Relaxed structures from a DFT study of tricarbonyl(1,3-cyclohexadiene)ruthenium adsorbed on TiN(111), with a full layer of O in the places of the next N, and H on one O in three

They can include metastable forms and reference structures, such as a clean host or a free molecule. Learned potentials proposed many of the starting structures, and made any amorphous part.

A slab (C9H12N36O27RuTi48), relaxed in r2SCAN+rVV10 with the first 48 atoms held:
133
Lattice="10.3475 0 0 -5.1737 8.9612 0 0 0 31" pbc="T T F"
O 1.725 0 5
O 6.898 0 5
O -0.862 1.494 5
O 4.311 1.494 5
O 1.725 2.987 5
O 6.898 2.987 5
O -0.862 4.481 5
O 4.311 4.481 5
O -3.449 5.974 5
O 1.725 5.974 5
O -0.862 7.468 5
O 4.311 7.468 5
Ti 3.449 0 5.95
Ti 8.623 0 5.95
Ti 0.862 1.494 5.95
Ti 6.036 1.494 5.95
Ti -1.725 2.987 5.95
Ti 3.449 2.987 5.95
Ti 0.862 4.481 5.95
Ti 6.036 4.481 5.95
Ti -1.725 5.974 5.95
Ti 3.449 5.974 5.95
Ti -4.311 7.468 5.95
Ti 0.862 7.468 5.95
N 0 0 7.17
N 5.174 0 7.17
N 2.587 1.494 7.17
N 7.761 1.494 7.17
N 0 2.987 7.17
N 5.174 2.987 7.17
N -2.587 4.481 7.17
N 2.587 4.481 7.17
N 0 5.974 7.17
N 5.174 5.974 7.17
N -2.587 7.468 7.17
N 2.587 7.468 7.17
Ti 1.725 0 8.389
Ti 6.898 0 8.389
Ti -0.862 1.494 8.389
Ti 4.311 1.494 8.389
Ti 1.725 2.987 8.389
Ti 6.898 2.987 8.389
Ti -0.862 4.481 8.389
Ti 4.311 4.481 8.389
Ti -3.449 5.974 8.389
Ti 1.725 5.974 8.389
Ti -0.862 7.468 8.389
Ti 4.311 7.468 8.389
N 0.862 1.496 9.616
N 6.035 1.497 9.617
N -1.721 2.987 9.615
N 3.454 2.986 9.616
N 0.86 4.478 9.612
N 6.032 4.477 9.613
N -1.727 5.979 9.616
N 3.448 5.979 9.615
N -4.307 7.469 9.617
N 0.867 7.47 9.615
N -1.726 8.957 9.615
N 3.448 8.958 9.614
Ti 0.001 0 10.843
Ti 2.588 1.49 10.84
Ti 7.762 1.492 10.841
Ti 2.587 4.479 10.833
Ti 7.758 4.479 10.834
Ti -0.001 5.976 10.833
Ti 5.173 5.974 10.838
Ti 0 8.96 10.844
Ti 0.001 2.988 10.854
Ti 5.175 2.987 10.856
Ti -2.587 7.471 10.859
Ti 2.588 7.471 10.859
N -0.858 1.5 12.069
N 4.316 1.499 12.072
N 1.713 2.986 12.064
N 6.885 2.986 12.069
N -0.857 4.471 12.06
N 4.319 4.469 12.068
N -3.446 5.983 12.068
N 1.731 5.986 12.063
N -0.874 7.469 12.071
N 4.3 7.468 12.072
N 1.732 8.95 12.074
N -3.443 8.951 12.076
Ti 3.369 2.989 13.247
Ti 8.547 2.988 13.244
Ti 0.903 4.55 13.24
Ti -1.683 5.907 13.243
Ti 3.49 5.905 13.248
Ti 3.487 0.07 13.268
Ti 8.662 0.069 13.264
Ti 0.897 1.43 13.25
Ti 6.077 1.422 13.253
Ti 6.08 4.552 13.257
Ti 0.782 7.466 13.256
Ti 5.955 7.47 13.258
O -0.001 0.002 14.28
O 2.584 1.496 14.282
O 7.764 1.495 14.281
O 2.581 4.473 14.262
O 7.761 4.473 14.263
O -0.001 5.964 14.272
O 5.172 5.967 14.271
O -0.001 8.957 14.277
O -0.002 3.011 14.364
O 5.172 2.986 14.384
O -2.588 7.454 14.387
O 2.585 7.456 14.384
H 5.169 2.994 15.346
H -0.002 3.163 15.326
H -2.58 7.361 15.346
H 2.574 7.364 15.344
H 1.386 1.737 16.322
H 9.167 1.663 16.333
O -2.126 5.714 16.913
O 2.159 5.794 16.9
C -0.606 1.806 17.243
C 0.812 1.843 17.237
C -1.324 4.952 17.217
C 1.384 5.006 17.207
Ru 0.056 3.817 17.913
C 1.414 2.145 18.499
C 9.136 2.079 18.51
H 8.059 2.218 18.506
H 2.482 2.34 18.486
C 0.891 1.47 19.75
C 0.046 4.54 19.671
H 9.345 0.397 19.81
H 1.301 0.454 19.798
C -0.645 1.432 19.757
H -1.039 1.938 20.64
H 1.269 1.994 20.63
O 0.043 4.906 20.756

A slab (C9H12N36O27RuTi48), relaxed in r2SCAN+rVV10 with the first 48 atoms held:
133
Lattice="10.3475 0 0 -5.1737 8.9612 0 0 0 31" pbc="T T F"
O 1.725 0 5
O 6.898 0 5
O -0.862 1.494 5
O 4.311 1.494 5
O 1.725 2.987 5
O 6.898 2.987 5
O -0.862 4.481 5
O 4.311 4.481 5
O -3.449 5.974 5
O 1.725 5.974 5
O -0.862 7.468 5
O 4.311 7.468 5
Ti 3.449 0 5.95
Ti 8.623 0 5.95
Ti 0.862 1.494 5.95
Ti 6.036 1.494 5.95
Ti -1.725 2.987 5.95
Ti 3.449 2.987 5.95
Ti 0.862 4.481 5.95
Ti 6.036 4.481 5.95
Ti -1.725 5.974 5.95
Ti 3.449 5.974 5.95
Ti -4.311 7.468 5.95
Ti 0.862 7.468 5.95
N 0 0 7.17
N 5.174 0 7.17
N 2.587 1.494 7.17
N 7.761 1.494 7.17
N 0 2.987 7.17
N 5.174 2.987 7.17
N -2.587 4.481 7.17
N 2.587 4.481 7.17
N 0 5.974 7.17
N 5.174 5.974 7.17
N -2.587 7.468 7.17
N 2.587 7.468 7.17
Ti 1.725 0 8.389
Ti 6.898 0 8.389
Ti -0.862 1.494 8.389
Ti 4.311 1.494 8.389
Ti 1.725 2.987 8.389
Ti 6.898 2.987 8.389
Ti -0.862 4.481 8.389
Ti 4.311 4.481 8.389
Ti -3.449 5.974 8.389
Ti 1.725 5.974 8.389
Ti -0.862 7.468 8.389
Ti 4.311 7.468 8.389
N 0.861 1.498 9.616
N 6.033 1.497 9.616
N -1.72 2.989 9.616
N 3.454 2.987 9.616
N 0.861 4.479 9.614
N 6.035 4.476 9.614
N -1.726 5.979 9.617
N 3.448 5.978 9.615
N -4.307 7.467 9.616
N 0.865 7.468 9.615
N -1.727 8.957 9.614
N 3.447 8.958 9.612
Ti 2.586 1.494 10.839
Ti 7.76 1.493 10.835
Ti -2.586 4.481 10.841
Ti 2.588 4.479 10.839
Ti -0.002 5.974 10.841
Ti 5.174 5.971 10.838
Ti -5.174 8.96 10.834
Ti -0.002 8.96 10.84
Ti 0.002 2.992 10.855
Ti 5.175 2.989 10.857
Ti -2.587 7.47 10.859
Ti 2.587 7.469 10.854
N -0.857 1.504 12.064
N 4.315 1.501 12.07
N 1.713 2.987 12.069
N 6.885 2.989 12.07
N -0.858 4.472 12.072
N 4.319 4.468 12.071
N -3.445 5.981 12.072
N 1.728 5.983 12.066
N -0.875 7.468 12.075
N 4.299 7.468 12.063
N -3.442 8.951 12.069
N 1.73 8.95 12.065
Ti 8.66 0.067 13.25
Ti 0.902 1.423 13.249
Ti 6.077 1.425 13.247
Ti 8.542 2.989 13.25
Ti 0.902 4.549 13.25
Ti 3.488 5.913 13.242
Ti 5.956 7.468 13.247
Ti 3.491 0.069 13.264
Ti 3.369 2.987 13.253
Ti 6.074 4.553 13.265
Ti -1.685 5.908 13.259
Ti 0.788 7.471 13.254
O 10.339 0.001 14.261
O 2.582 1.491 14.273
O 7.764 1.489 14.261
O 2.584 4.481 14.271
O 7.758 4.476 14.275
O 0.002 5.971 14.279
O 5.166 5.972 14.278
O 0 8.959 14.273
O -0.001 2.984 14.384
O 5.177 2.977 14.391
O -2.6 7.469 14.388
O 2.594 7.467 14.374
H -0.005 2.973 15.347
H -2.683 7.49 15.349
H 2.657 7.495 15.348
H 5.219 2.906 15.351
H 1.061 6.076 16.306
H 3.403 5.1 16.352
O -4.461 7.91 16.927
O 6.702 1.041 17.015
C 1.609 5.965 17.237
C 4.784 7.818 17.23
C 7.305 0.104 17.283
C 2.911 5.405 17.268
Ru 3.029 7.499 17.945
C 3.547 5.418 18.549
C 1.141 6.464 18.498
H 0.222 7.042 18.471
H 4.6 5.149 18.566
C 1.348 5.636 19.748
C 3.352 8.189 19.691
H 2.703 3.932 19.828
H 0.587 4.847 19.782
C 2.757 5.026 19.779
H 1.179 6.26 20.628
H 3.297 5.344 20.673
O 3.518 8.531 20.771

A slab (C9H12N36O27RuTi48), relaxed in r2SCAN+rVV10 with the first 48 atoms held:
133
Lattice="10.3475 0 0 -5.1737 8.9612 0 0 0 31" pbc="T T F"
O 1.725 0 5
O 6.898 0 5
O -0.862 1.494 5
O 4.311 1.494 5
O 1.725 2.987 5
O 6.898 2.987 5
O -0.862 4.481 5
O 4.311 4.481 5
O -3.449 5.974 5
O 1.725 5.974 5
O -0.862 7.468 5
O 4.311 7.468 5
Ti 3.449 0 5.95
Ti 8.623 0 5.95
Ti 0.862 1.494 5.95
Ti 6.036 1.494 5.95
Ti -1.725 2.987 5.95
Ti 3.449 2.987 5.95
Ti 0.862 4.481 5.95
Ti 6.036 4.481 5.95
Ti -1.725 5.974 5.95
Ti 3.449 5.974 5.95
Ti -4.311 7.468 5.95
Ti 0.862 7.468 5.95
N 0 0 7.17
N 5.174 0 7.17
N 2.587 1.494 7.17
N 7.761 1.494 7.17
N 0 2.987 7.17
N 5.174 2.987 7.17
N -2.587 4.481 7.17
N 2.587 4.481 7.17
N 0 5.974 7.17
N 5.174 5.974 7.17
N -2.587 7.468 7.17
N 2.587 7.468 7.17
Ti 1.725 0 8.389
Ti 6.898 0 8.389
Ti -0.862 1.494 8.389
Ti 4.311 1.494 8.389
Ti 1.725 2.987 8.389
Ti 6.898 2.987 8.389
Ti -0.862 4.481 8.389
Ti 4.311 4.481 8.389
Ti -3.449 5.974 8.389
Ti 1.725 5.974 8.389
Ti -0.862 7.468 8.389
Ti 4.311 7.468 8.389
N 0.86 1.498 9.616
N 6.034 1.498 9.614
N -1.72 2.989 9.616
N 3.452 2.988 9.615
N 0.86 4.477 9.614
N 6.035 4.478 9.613
N -1.726 5.979 9.616
N 3.448 5.977 9.616
N -4.307 7.468 9.617
N 0.867 7.468 9.616
N -1.728 8.958 9.613
N 3.448 8.957 9.614
Ti 2.584 1.494 10.839
Ti 7.76 1.493 10.835
Ti -2.587 4.482 10.84
Ti 2.585 4.479 10.84
Ti 0 5.973 10.84
Ti 5.175 5.975 10.841
Ti -5.173 8.96 10.84
Ti -0.001 8.96 10.834
Ti 0.001 2.989 10.857
Ti 5.174 2.991 10.854
Ti -2.585 7.47 10.858
Ti 2.59 7.467 10.854
N -0.856 1.501 12.069
N 4.316 1.501 12.063
N 1.71 2.987 12.072
N 6.886 2.988 12.064
N -0.856 4.471 12.072
N 4.318 4.47 12.067
N -3.444 5.984 12.072
N 1.728 5.981 12.069
N -0.875 7.467 12.07
N 4.301 7.468 12.071
N 1.732 8.949 12.065
N -3.443 8.951 12.072
Ti 6.074 1.43 13.243
Ti 3.376 2.985 13.246
Ti 8.542 2.988 13.247
Ti 3.489 5.906 13.244
Ti 0.782 7.469 13.25
Ti 3.49 0.071 13.254
Ti 8.665 0.071 13.257
Ti 0.905 1.426 13.258
Ti 6.076 4.544 13.256
Ti 0.901 4.55 13.262
Ti -1.687 5.905 13.258
Ti 5.959 7.469 13.257
O 5.178 0.001 14.261
O 2.589 1.494 14.276
O 7.754 1.486 14.26
O 2.586 4.477 14.274
O 7.756 4.476 14.274
O 0 5.973 14.273
O 5.173 5.97 14.276
O 5.17 8.959 14.274
O -0.012 2.982 14.39
O 5.173 2.979 14.375
O -2.58 7.473 14.389
O 2.585 7.465 14.384
H 5.191 2.915 15.35
H 2.578 7.463 15.347
H -0.093 2.965 15.351
H -2.529 7.527 15.351
H 2.988 3.783 16.398
H 5.124 5.146 16.364
O 3.957 0.08 16.95
O 8.099 2.614 16.971
C 4.483 1.055 17.244
C 6.989 2.597 17.255
C 3.533 3.986 17.314
C 4.73 4.745 17.292
Ru 5.2 2.693 17.954
C 5.414 4.825 18.549
H 6.411 5.256 18.525
H 2.378 2.709 18.595
C 3.195 3.426 18.587
C 5.625 2.015 19.683
C 3.324 4.274 19.834
C 4.623 5.095 19.811
H 2.452 4.935 19.903
H 4.401 6.167 19.868
H 3.289 3.631 20.715
H 5.24 4.864 20.681
O 5.839 1.672 20.754

A slab (C9H12N36O27RuTi48), relaxed in r2SCAN+rVV10 with the first 48 atoms held:
133
Lattice="10.3475 0 0 -5.1737 8.9612 0 0 0 31" pbc="T T F"
O 1.725 0 5
O 6.898 0 5
O -0.862 1.494 5
O 4.311 1.494 5
O 1.725 2.987 5
O 6.898 2.987 5
O -0.862 4.481 5
O 4.311 4.481 5
O -3.449 5.974 5
O 1.725 5.974 5
O -0.862 7.468 5
O 4.311 7.468 5
Ti 3.449 0 5.95
Ti 8.623 0 5.95
Ti 0.862 1.494 5.95
Ti 6.036 1.494 5.95
Ti -1.725 2.987 5.95
Ti 3.449 2.987 5.95
Ti 0.862 4.481 5.95
Ti 6.036 4.481 5.95
Ti -1.725 5.974 5.95
Ti 3.449 5.974 5.95
Ti -4.311 7.468 5.95
Ti 0.862 7.468 5.95
N 0 0 7.17
N 5.174 0 7.17
N 2.587 1.494 7.17
N 7.761 1.494 7.17
N 0 2.987 7.17
N 5.174 2.987 7.17
N -2.587 4.481 7.17
N 2.587 4.481 7.17
N 0 5.974 7.17
N 5.174 5.974 7.17
N -2.587 7.468 7.17
N 2.587 7.468 7.17
Ti 1.725 0 8.389
Ti 6.898 0 8.389
Ti -0.862 1.494 8.389
Ti 4.311 1.494 8.389
Ti 1.725 2.987 8.389
Ti 6.898 2.987 8.389
Ti -0.862 4.481 8.389
Ti 4.311 4.481 8.389
Ti -3.449 5.974 8.389
Ti 1.725 5.974 8.389
Ti -0.862 7.468 8.389
Ti 4.311 7.468 8.389
N 0.86 1.498 9.616
N 6.035 1.498 9.616
N -1.721 2.988 9.617
N 3.454 2.988 9.616
N 0.861 4.476 9.614
N 6.034 4.478 9.614
N -1.726 5.978 9.615
N 3.448 5.978 9.616
N -4.308 7.469 9.616
N 0.868 7.468 9.616
N -1.726 8.958 9.613
N 3.447 8.958 9.614
Ti 10.346 0 10.84
Ti 2.584 1.493 10.836
Ti 7.76 1.494 10.841
Ti -2.587 4.481 10.841
Ti 2.588 4.479 10.839
Ti -0.001 5.972 10.836
Ti 5.172 5.974 10.841
Ti 0.001 8.96 10.834
Ti 0.001 2.99 10.859
Ti 5.176 2.99 10.858
Ti -2.586 7.47 10.855
Ti 2.59 7.469 10.858
N -0.858 1.501 12.072
N 4.317 1.503 12.065
N 1.712 2.987 12.071
N 6.886 2.987 12.071
N -0.855 4.469 12.071
N 4.317 4.471 12.071
N -3.444 5.98 12.068
N 1.731 5.981 12.069
N -0.874 7.468 12.065
N 4.298 7.468 12.072
N -3.442 8.952 12.067
N 1.732 8.951 12.069
Ti -1.681 5.907 13.248
Ti 0.784 7.47 13.247
Ti 5.961 7.467 13.24
Ti 3.492 0.073 13.252
Ti 8.665 0.068 13.264
Ti 0.906 1.424 13.251
Ti 6.078 1.425 13.253
Ti 3.371 2.99 13.251
Ti 8.542 2.988 13.252
Ti 6.074 4.547 13.258
Ti 0.904 4.554 13.259
Ti 3.492 5.907 13.259
O 2.588 1.489 14.27
O 7.759 1.491 14.274
O 2.586 4.478 14.277
O 7.758 4.483 14.281
O 0 5.973 14.271
O 5.177 5.975 14.279
O -0.003 8.959 14.267
O 5.175 8.956 14.28
O 0 2.985 14.386
O 5.169 2.975 14.375
O -2.576 7.474 14.372
O 2.577 7.466 14.377
H 5.108 2.922 15.338
H 0.006 2.983 15.348
H 2.5 7.439 15.341
H -2.545 7.496 15.337
H 7.018 5.595 16.235
H 5.744 7.82 16.273
C -3.458 6.164 17.151
C -4.165 7.397 17.171
O 4.609 3.064 17.252
O 2.365 6.972 17.273
C 4.731 4.136 17.657
C 3.353 6.536 17.674
Ru 5.039 5.903 18.285
C -3.096 5.657 18.441
H 7.644 4.645 18.461
C -4.402 7.935 18.477
H 5.27 8.783 18.527
H -1.468 6.766 19.261
H -2.619 8.763 19.305
C -2.528 6.595 19.483
C -3.295 7.925 19.508
C 4.701 5.689 20.157
H -2.561 6.111 20.461
H -3.721 8.107 20.497
O 4.562 5.597 21.29

A slab (C9H12N36O27RuTi48), relaxed in rev-vdW-DF2 with the first 48 atoms held:
133
Lattice="10.362 0 0 -5.181 8.9737 0 0 0 31.0434" pbc="T T F"
O 1.727 0 5.007
O 6.908 0 5.007
O -0.863 1.496 5.007
O 4.317 1.496 5.007
O 1.727 2.991 5.007
O 6.908 2.991 5.007
O -0.863 4.487 5.007
O 4.317 4.487 5.007
O -3.454 5.982 5.007
O 1.727 5.982 5.007
O -0.863 7.479 5.007
O 4.317 7.479 5.007
Ti 3.454 0 5.958
Ti 8.635 0 5.958
Ti 0.863 1.496 5.958
Ti 6.045 1.496 5.958
Ti -1.727 2.991 5.958
Ti 3.454 2.991 5.958
Ti 0.863 4.487 5.958
Ti 6.045 4.487 5.958
Ti -1.727 5.982 5.958
Ti 3.454 5.982 5.958
Ti -4.317 7.479 5.958
Ti 0.863 7.479 5.958
N 0 0 7.18
N 5.181 0 7.18
N 2.591 1.496 7.18
N 7.772 1.496 7.18
N 0 2.991 7.18
N 5.181 2.991 7.18
N -2.591 4.487 7.18
N 2.591 4.487 7.18
N 0 5.982 7.18
N 5.181 5.982 7.18
N -2.591 7.479 7.18
N 2.591 7.479 7.18
Ti 1.727 0 8.401
Ti 6.908 0 8.401
Ti -0.863 1.496 8.401
Ti 4.317 1.496 8.401
Ti 1.727 2.991 8.401
Ti 6.908 2.991 8.401
Ti -0.863 4.487 8.401
Ti 4.317 4.487 8.401
Ti -3.454 5.982 8.401
Ti 1.727 5.982 8.401
Ti -0.863 7.479 8.401
Ti 4.317 7.479 8.401
N 0.863 1.499 9.629
N 6.043 1.499 9.63
N -1.723 2.991 9.628
N 3.458 2.991 9.629
N 0.861 4.484 9.625
N 6.041 4.483 9.627
N -1.73 5.988 9.629
N 3.452 5.988 9.629
N -4.313 7.48 9.63
N 0.868 7.481 9.629
N -1.728 8.97 9.629
N 3.453 8.971 9.628
Ti 2.591 4.486 10.848
Ti 7.769 4.486 10.848
Ti -0.001 5.985 10.848
Ti 0.001 0 10.858
Ti 5.181 0 10.858
Ti 2.591 1.493 10.855
Ti 7.772 1.495 10.855
Ti 0.001 2.992 10.868
Ti 5.181 2.992 10.871
Ti 5.18 5.983 10.852
Ti -2.59 7.481 10.873
Ti 2.592 7.483 10.873
N -0.859 1.503 12.084
N 4.322 1.502 12.088
N 1.715 2.99 12.079
N 6.894 2.99 12.083
N -0.859 4.478 12.074
N 4.325 4.475 12.082
N -3.451 5.992 12.081
N 1.733 5.995 12.077
N -0.876 7.481 12.086
N 4.306 7.479 12.087
N -3.448 8.964 12.091
N 1.734 8.963 12.089
Ti 3.491 0.07 13.286
Ti 8.674 0.068 13.28
Ti 0.898 1.434 13.269
Ti 6.085 1.425 13.271
Ti 3.373 2.992 13.265
Ti 8.56 2.993 13.261
Ti 0.902 4.556 13.257
Ti 6.088 4.558 13.274
Ti -1.687 5.917 13.259
Ti 3.494 5.914 13.264
Ti 0.784 7.476 13.273
Ti 5.964 7.48 13.275
O -0.001 0.002 14.306
O 2.586 1.498 14.31
O 7.775 1.498 14.308
O 2.584 4.48 14.287
O 7.771 4.481 14.289
O -0.002 5.974 14.296
O 5.179 5.976 14.296
O -0.001 8.97 14.303
O -0.003 3.016 14.393
O 5.179 2.991 14.41
O -2.592 7.465 14.411
O 2.589 7.466 14.412
H 5.173 3 15.383
H -0.008 3.164 15.367
H -2.583 7.369 15.382
H 2.581 7.382 15.383
H 1.26 1.634 16.418
H 9.039 1.662 16.351
O -2.17 5.741 16.991
O 2.155 5.677 17.028
C -0.766 1.776 17.285
C 0.657 1.757 17.322
C 1.343 4.911 17.324
C -1.383 4.951 17.295
Ru -0.047 3.759 17.998
C 8.963 2.059 18.542
H 7.886 2.245 18.509
C 1.232 2.023 18.61
H 2.314 2.183 18.633
H 9.066 0.344 19.826
C 0.645 1.353 19.839
C 9.467 1.373 19.799
C -0.063 4.478 19.766
H 1.017 0.314 19.886
H 1.019 1.853 20.744
H 9.06 1.884 20.684
O -0.074 4.849 20.859

A slab (C9H12N36O27RuTi48), relaxed in vdW-DF2 with the first 48 atoms held:
133
Lattice="10.6041 0 0 -5.3021 9.1834 0 0 0 31.7688" pbc="T T F"
O 1.768 0 5.124
O 7.069 0 5.124
O -0.883 1.531 5.124
O 4.418 1.531 5.124
O 1.768 3.061 5.124
O 7.069 3.061 5.124
O -0.883 4.592 5.124
O 4.418 4.592 5.124
O -3.535 6.122 5.124
O 1.768 6.122 5.124
O -0.883 7.653 5.124
O 4.418 7.653 5.124
Ti 3.534 0 6.098
Ti 8.837 0 6.098
Ti 0.883 1.531 6.098
Ti 6.186 1.531 6.098
Ti -1.768 3.061 6.098
Ti 3.534 3.061 6.098
Ti 0.883 4.592 6.098
Ti 6.186 4.592 6.098
Ti -1.768 6.122 6.098
Ti 3.534 6.122 6.098
Ti -4.418 7.653 6.098
Ti 0.883 7.653 6.098
N 0 0 7.348
N 5.302 0 7.348
N 2.651 1.531 7.348
N 7.953 1.531 7.348
N 0 3.061 7.348
N 5.302 3.061 7.348
N -2.651 4.592 7.348
N 2.651 4.592 7.348
N 0 6.122 7.348
N 5.302 6.122 7.348
N -2.651 7.653 7.348
N 2.651 7.653 7.348
Ti 1.768 0 8.597
Ti 7.069 0 8.597
Ti -0.883 1.531 8.597
Ti 4.418 1.531 8.597
Ti 1.768 3.061 8.597
Ti 7.069 3.061 8.597
Ti -0.883 4.592 8.597
Ti 4.418 4.592 8.597
Ti -3.535 6.122 8.597
Ti 1.768 6.122 8.597
Ti -0.883 7.653 8.597
Ti 4.418 7.653 8.597
N 0.881 4.588 9.848
N 0.883 1.534 9.853
N 6.184 1.534 9.854
N -1.763 3.061 9.851
N 3.54 3.061 9.852
N 6.181 4.587 9.85
N -1.771 6.128 9.852
N 3.533 6.128 9.852
N -4.414 7.654 9.853
N 0.889 7.656 9.852
N -1.769 9.179 9.852
N 3.533 9.18 9.851
Ti 0 0 11.103
Ti 5.301 -0.001 11.104
Ti 2.651 1.528 11.1
Ti 7.953 1.529 11.1
Ti 0.001 3.063 11.127
Ti 5.303 3.062 11.131
Ti 2.652 4.59 11.092
Ti 7.951 4.59 11.092
Ti -0.001 6.125 11.091
Ti 5.301 6.123 11.098
Ti -2.651 7.657 11.133
Ti 2.652 7.658 11.134
N -0.881 1.536 12.365
N 4.421 1.535 12.37
N 1.758 3.06 12.36
N 7.056 3.06 12.365
N -0.88 4.585 12.354
N 4.424 4.582 12.364
N -3.533 6.13 12.363
N 1.772 6.133 12.359
N -0.894 7.655 12.367
N 4.408 7.654 12.369
N -3.529 9.175 12.373
N 1.773 9.174 12.371
Ti 3.578 0.083 13.601
Ti 8.882 0.08 13.595
Ti 6.233 1.45 13.583
Ti 0.926 1.457 13.579
Ti 3.441 3.063 13.577
Ti 8.747 3.063 13.57
Ti 0.93 4.673 13.566
Ti 6.236 4.675 13.588
Ti -1.72 6.047 13.569
Ti 3.582 6.043 13.578
Ti 0.79 7.652 13.586
Ti 6.093 7.657 13.589
O -0.002 0.003 14.617
O 2.645 1.533 14.62
O 7.956 1.534 14.618
O 2.644 4.586 14.595
O 7.953 4.585 14.597
O -0.002 6.113 14.604
O 5.3 6.116 14.606
O -0.001 9.18 14.614
O -0.003 3.087 14.701
O 5.299 3.062 14.724
O -2.653 7.641 14.725
O 2.649 7.641 14.727
H 5.293 3.069 15.694
H -0.006 3.216 15.669
H -2.646 7.555 15.693
H 2.641 7.568 15.696
H 9.208 1.77 16.804
H 1.167 1.691 16.884
O -2.24 5.912 17.338
O 2.183 5.785 17.387
C -0.851 1.879 17.735
C -1.453 5.137 17.679
C 1.349 5.056 17.717
C 0.573 1.836 17.779
Ru -0.099 3.925 18.437
H 8.034 2.368 18.936
C 9.102 2.179 18.979
C 1.164 2.097 19.061
H 2.242 2.219 19.083
C -0.112 4.694 20.241
H 9.187 0.496 20.315
C 0.55 1.462 20.31
C 9.599 1.512 20.264
H 0.892 0.422 20.379
H 9.205 2.047 21.13
H 0.926 1.969 21.202
O -0.124 5.086 21.327
